Relaxed surfaces of KCu4Sb2 (R-3m)

Miller indices refer to the conventional cell with roughly a = 4.4 Å, c = 26.2 Å. A slab's termination, or an adsorbate's site, needn't be the most stable one. Unless it was free, the lattice is the bulk crystal's, which may come from another functional.

A (0001) slab (16 Cu, 4 K and 8 Sb atoms), relaxed in r2SCAN+rVV10:
28
Lattice="4.2436 0 0 0 7.3502 0 0 0 33.7244" pbc="T T F"
K 0 0.1 8.102
Sb 0 2.798 10.184
Sb 2.122 6.231 10.367
Cu 2.122 1.434 10.756
Cu 0 5.13 11.424
Cu 0 0.306 11.627
Cu 2.122 3.742 11.738
Cu 0 2.586 12.856
Cu 2.122 6.027 13.044
Cu 2.122 1.192 13.234
Cu 0 4.898 13.908
Sb 0 0.07 14.294
Sb 2.122 3.562 14.394
K 2.122 6.152 16.775
K 0 2.423 16.95
Sb 0 5.013 19.33
Sb 2.122 1.155 19.431
Cu 2.122 3.678 19.816
Cu 0 0.033 20.491
Cu 0 2.549 20.681
Cu 2.122 5.99 20.868
Cu 0 4.833 21.986
Cu 2.122 0.919 22.098
Cu 2.122 3.446 22.3
Cu 0 7.141 22.968
Sb 0 2.344 23.358
Sb 2.122 5.777 23.54
K 2.122 1.125 25.622

A (0001) slab (8 Cu, 2 K and 4 Sb atoms), relaxed in r2SCAN+rVV10 with the first 4 atoms held:
14
Lattice="4.2436 0 0 -2.1218 3.6751 0 0 0 31.2293" pbc="T T F"
Cu 0 2.45 12.932
Cu 2.122 1.225 13.577
Sb 0 0 14.367
K 0 2.45 16.862
K 0 0 7.909
Sb 0 2.45 10.275
Cu 2.122 1.225 11.06
Cu 0 0 11.709
Sb 2.122 1.225 19.352
Cu 0 0 20.197
Cu 0 2.45 20.891
Cu 2.122 1.225 22.011
Cu 0 0 22.66
Sb 0 2.45 23.541
